Relaxed point defects in BeZn3Te4 (P63mc)

Each is one defect in a periodic cell, named by the atoms that it adds and removes. Nearby atoms may have rearranged, and its site needn't be the most stable one. Unless it was free, the lattice is the bulk crystal's, which may come from another functional.

One interstitial H atom (Be6HTe24Zn18, charge +1), loosely relaxed in r2SCAN+rVV10:
49
Lattice="8.4155 0 -6.9406 -4.2078 7.288 -6.9406 4.2078 7.288 6.9406" pbc="T T T"
Te 2.061 6.031 -7.788
Te 6.411 6.012 -7.794
Te 4.257 9.831 -7.802
Be 0.052 4.875 -6.974
Zn 6.375 8.506 -6.967
Be 4.391 12.119 -6.956
Zn 6.351 1.244 -6.932
Zn 4.237 4.823 -6.946
Zn -2.067 8.475 -6.949
Zn 2.165 8.512 -6.918
Te 0.007 4.833 -4.524
Te 8.459 4.82 -4.538
Te 4.233 12.114 -4.521
Te 6.223 1.247 -4.31
Te 4.223 4.733 -4.303
Te -2.008 8.523 -4.322
Te 2.017 8.538 -4.307
Te 6.407 8.554 -4.34
Te 8.429 12.017 -4.314
Zn 6.37 6.045 -3.628
Zn -0.012 2.447 -3.469
Be 4.214 2.411 -3.513
Zn 8.421 2.422 -3.49
Zn -2.07 6.024 -3.483
Zn 2.086 6.032 -3.525
Zn 10.496 6.051 -3.467
Be -0.002 9.671 -3.484
Zn 4.209 9.711 -3.488
Be 8.415 9.698 -3.501
Zn 2.177 13.336 -3.507
Zn 6.305 13.323 -3.479
Te 4.261 2.368 -1.051
Te 6.713 6.148 -0.962
Te 0.035 9.705 -1.038
Te 8.455 9.697 -1.039
Te 1.98 6.077 -0.888
Te 4.221 9.842 -0.861
Te 2.241 13.288 -0.876
Te 0.045 2.549 -0.848
Te 10.543 6.041 -0.841
H 5.465 5.055 -0.561
Be 0.004 4.872 -0.047
Zn 2.117 8.555 0.029
Zn 6.336 8.64 0.047
Zn 0.084 12.093 0.005
Zn 3.719 4.552 0.174
Te 2.016 8.539 2.641
Te 6.396 8.546 2.64
Te 4.216 4.726 2.673

One interstitial H atom (Be6HTe24Zn18, charge -1), loosely relaxed in r2SCAN+rVV10:
49
Lattice="8.4155 0 -6.9406 -4.2078 7.288 -6.9406 4.2078 7.288 6.9406" pbc="T T T"
Zn 6.22 5.985 -10.475
Te 2.052 6.036 -7.824
Te 6.408 6.014 -7.817
Te 4.279 9.853 -7.812
Zn 2.124 8.541 -7.055
Zn 6.327 1.264 -6.959
Zn 4.246 4.856 -6.875
Zn 6.398 8.51 -6.944
Te -0.075 4.825 -4.571
Te 8.389 4.886 -4.509
Te 4.181 12.18 -4.531
Te -2.076 8.477 -4.361
Te 2.116 8.655 -4.444
Te 8.32 11.99 -4.375
Te 6.215 1.309 -4.326
Te 4.051 4.81 -4.275
Te 6.395 8.517 -4.313
Zn 0.019 2.456 -3.478
Be 4.196 2.494 -3.527
Zn 8.429 2.482 -3.496
Zn 6.235 5.996 -3.505
Be 8.384 9.698 -3.499
Zn 4.258 9.784 -3.48
Zn 6.253 13.378 -3.514
Zn 1.632 6.354 -3.327
Be 0.052 8.58 -3.157
H 0.129 7.276 -2.663
Te 4.252 2.489 -1.065
Te 0.045 9.727 -1.014
Te 8.444 9.758 -1.042
Te 6.448 6.045 -0.869
Te 10.463 6.066 -0.88
Te 4.226 9.837 -0.859
Te 2.233 13.338 -0.912
Te 0.046 2.573 -0.845
Te 2.092 6.029 -0.777
Zn 0.039 12.17 -0.068
Be 4.235 12.17 -0.075
Zn 2.196 1.249 -0.046
Be 0.036 4.903 -0.021
Be 8.464 4.893 -0.045
Zn 2.099 8.528 0.039
Zn 6.372 8.541 -0.025
Zn 4.292 4.877 0.082
Te 4.166 4.721 2.648
Te 6.411 8.57 2.604
Te 2.007 8.594 2.656
Zn 2.116 6.083 3.399
Zn 6.232 6.059 3.38

One interstitial H atom (Be6HTe24Zn18, atomic moments summing to 0.6 μB), loosely relaxed in r2SCAN+rVV10:
49
Lattice="8.4155 0 -6.9406 -4.2078 7.288 -6.9406 4.2078 7.288 6.9406" pbc="T T T"
Te 2.059 6.022 -7.781
Te 6.414 6.035 -7.779
Te 4.236 9.836 -7.802
Zn -2.069 8.459 -6.95
Zn 6.364 8.534 -6.971
Be 4.395 12.144 -6.972
Zn 6.333 1.226 -6.946
Zn 4.25 4.869 -6.904
Zn 2.117 8.525 -6.942
Te 8.435 4.804 -4.555
Te -0.005 4.816 -4.525
Te 4.214 12.116 -4.529
Te 6.209 1.232 -4.313
Te 4.215 4.726 -4.271
Te -2.029 8.5 -4.318
Te 2.007 8.525 -4.314
Te 6.399 8.56 -4.349
Te 8.423 12.007 -4.319
Zn 6.372 6.046 -3.592
Be 4.187 2.377 -3.495
Zn 8.403 2.416 -3.489
Zn -2.082 6.008 -3.468
Zn 2.065 6.023 -3.49
Zn 10.478 6.016 -3.454
Be -0.017 9.658 -3.479
Zn 4.198 9.715 -3.485
Be 8.415 9.695 -3.491
Zn 2.11 13.292 -3.527
Zn 6.292 13.307 -3.475
Te 4.212 2.349 -1.051
Te 6.919 6.266 -1.05
Te 0.051 9.684 -1.034
Te 8.505 9.792 -1.036
Te 0.036 2.522 -0.853
Te 1.965 6.013 -0.866
Te 4.242 9.8 -0.852
Te 2.259 13.272 -0.886
Te 10.602 6.012 -0.827
H 5.282 5.416 -0.39
Be -0.005 4.85 -0.056
Zn 2.124 8.487 0.014
Zn 6.419 8.617 -0.003
Zn 0.125 12.073 -0.002
Be 4.262 12.131 -0.041
Zn 3.957 4.661 0.08
Te 2.004 8.509 2.639
Te 6.38 8.516 2.609
Te 4.171 4.683 2.67
Zn 4.192 9.705 3.461
